Relaxed structures from a DFT study of a free-standing (010) film of 6 cation layers cut from antipolar orthorhombic (Pbca) ZrO2; indexed on a 10.1 × 5.3 × 5.1 Å cell, in-plane lattice relaxed, with areas as cut, bare

They can include metastable forms, forms that only their symmetry keeps from distorting, and reference structures, such as a clean host or a free molecule. Many lattices were held, and may come from another functional. Learned potentials proposed many of the starting structures, and made any amorphous part.

A film (48 O and 24 Zr atoms), relaxed in r2SCAN+rVV10 with the lattice free:
72
Lattice="5.1069 0.0004 0 0.0008 10.2222 0 0 0 29.1" pbc="T T F"
O 2.471 4.982 6.989
O 0.094 10.092 6.989
O 2.437 2.214 7.057
O 0.127 7.324 7.058
Zr 1.231 1.053 8.051
Zr 1.335 6.165 8.051
Zr 3.3 3.596 8.163
Zr 4.372 8.708 8.165
O 4.772 2.214 8.738
O 2.9 7.325 8.74
O 4.989 4.943 9.131
O 2.686 10.054 9.129
O 2.428 4.954 9.554
O 0.14 10.066 9.555
O 2.229 2.421 9.728
O 0.338 7.532 9.728
Zr 3.868 1.171 10.392
Zr 3.806 6.281 10.392
Zr 1.196 3.927 10.838
Zr 1.372 9.037 10.838
O 4.501 2.943 11.328
O 3.174 8.054 11.329
O 2.583 0.257 11.937
O 5.091 5.368 11.938
O 0.03 0.22 11.953
O 2.538 5.332 11.952
O 1.927 2.93 12.525
O 0.641 8.041 12.525
Zr 3.811 3.941 13.06
Zr 3.864 9.052 13.06
Zr 1.263 1.193 13.419
Zr 1.304 6.304 13.419
O 4.48 2.18 13.927
O 3.195 7.291 13.927
O 0.018 4.897 14.459
O 2.55 10.008 14.458
O 2.572 4.897 14.642
O 5.103 10.008 14.642
O 1.926 2.18 15.173
O 0.642 7.291 15.173
Zr 3.816 1.195 15.682
Zr 3.858 6.306 15.681
Zr 1.258 3.943 16.04
Zr 1.311 9.054 16.04
O 4.48 2.933 16.576
O 3.196 8.044 16.576
O 2.583 0.223 17.148
O 5.092 5.335 17.149
O 0.03 0.261 17.163
O 2.538 5.373 17.163
O 1.949 2.947 17.771
O 0.62 8.058 17.771
Zr 3.75 3.932 18.262
Zr 3.926 9.042 18.262
Zr 1.315 1.176 18.709
Zr 1.254 6.287 18.709
O 4.785 2.429 19.373
O 2.892 7.54 19.372
O 4.981 4.963 19.547
O 2.696 10.075 19.546
O 2.436 4.953 19.971
O 0.134 10.063 19.973
O 2.221 2.225 20.36
O 0.35 7.335 20.36
Zr 0.749 3.607 20.938
Zr 1.821 8.719 20.937
Zr 3.786 1.066 21.05
Zr 3.891 6.177 21.049
O 4.992 2.227 22.044
O 2.687 7.339 22.044
O 5.029 4.995 22.111
O 2.647 10.107 22.111
